Relaxed point defects in Sr6TaO8 (Fm-3m)

Each is one defect in a periodic cell, named by the atoms that it adds and removes. Nearby atoms may have rearranged, and its site needn't be the most stable one. Unless it was free, the lattice is the bulk crystal's, which may come from another functional.

One O vacancy (O31Sr24Ta4, net moment 3.3 μB), relaxed in r2SCAN:
59
Lattice="0 10.1871 0 -10.1871 0 0 0 0 10.1871" pbc="T T T"
O -2.065 0 0
Ta -0.077 0 0
O -10.125 1.982 0
Sr -7.63 2.616 0
Sr -2.49 2.598 0
O -5.031 3.076 0
O -7.052 5.094 0
Ta -5.047 5.094 0
O -3.04 5.094 0
O -5.031 7.111 0
Sr -7.63 7.571 0
Sr -2.49 7.589 0
O -10.125 8.205 0
O -10.125 0 1.982
O -5.052 5.094 2.004
Sr -5.06 2.524 2.524
O -2.505 2.544 2.544
O -2.505 7.643 2.544
Sr -5.06 7.664 2.524
Sr -7.63 0 2.616
Sr -2.49 0 2.598
Sr -10.139 2.559 2.559
O -7.603 2.56 2.56
Sr -7.576 5.094 2.575
Sr -2.521 5.094 2.564
Sr -10.139 7.628 2.559
O -7.603 7.627 2.56
O -5.031 0 3.076
O -10.143 5.094 3.087
O -7.052 0 5.094
Ta -5.047 0 5.094
O -3.04 0 5.094
O -5.052 2.004 5.094
Sr -7.576 2.575 5.094
Sr -2.521 2.564 5.094
O -10.143 3.087 5.094
Ta -10.146 5.094 5.094
O -8.134 5.094 5.094
O -1.967 5.094 5.094
O -10.143 7.101 5.094
Sr -7.576 7.613 5.094
Sr -2.521 7.623 5.094
O -5.052 8.183 5.094
O -5.031 0 7.111
O -10.143 5.094 7.101
Sr -7.63 0 7.571
Sr -2.49 0 7.589
O -2.505 2.544 7.643
Sr -10.139 2.559 7.628
O -7.603 2.56 7.627
Sr -7.576 5.094 7.613
Sr -2.521 5.094 7.623
Sr -10.139 7.628 7.628
O -7.603 7.627 7.627
O -2.505 7.643 7.643
Sr -5.06 2.524 7.664
Sr -5.06 7.664 7.664
O -10.125 0 8.205
O -5.052 5.094 8.183
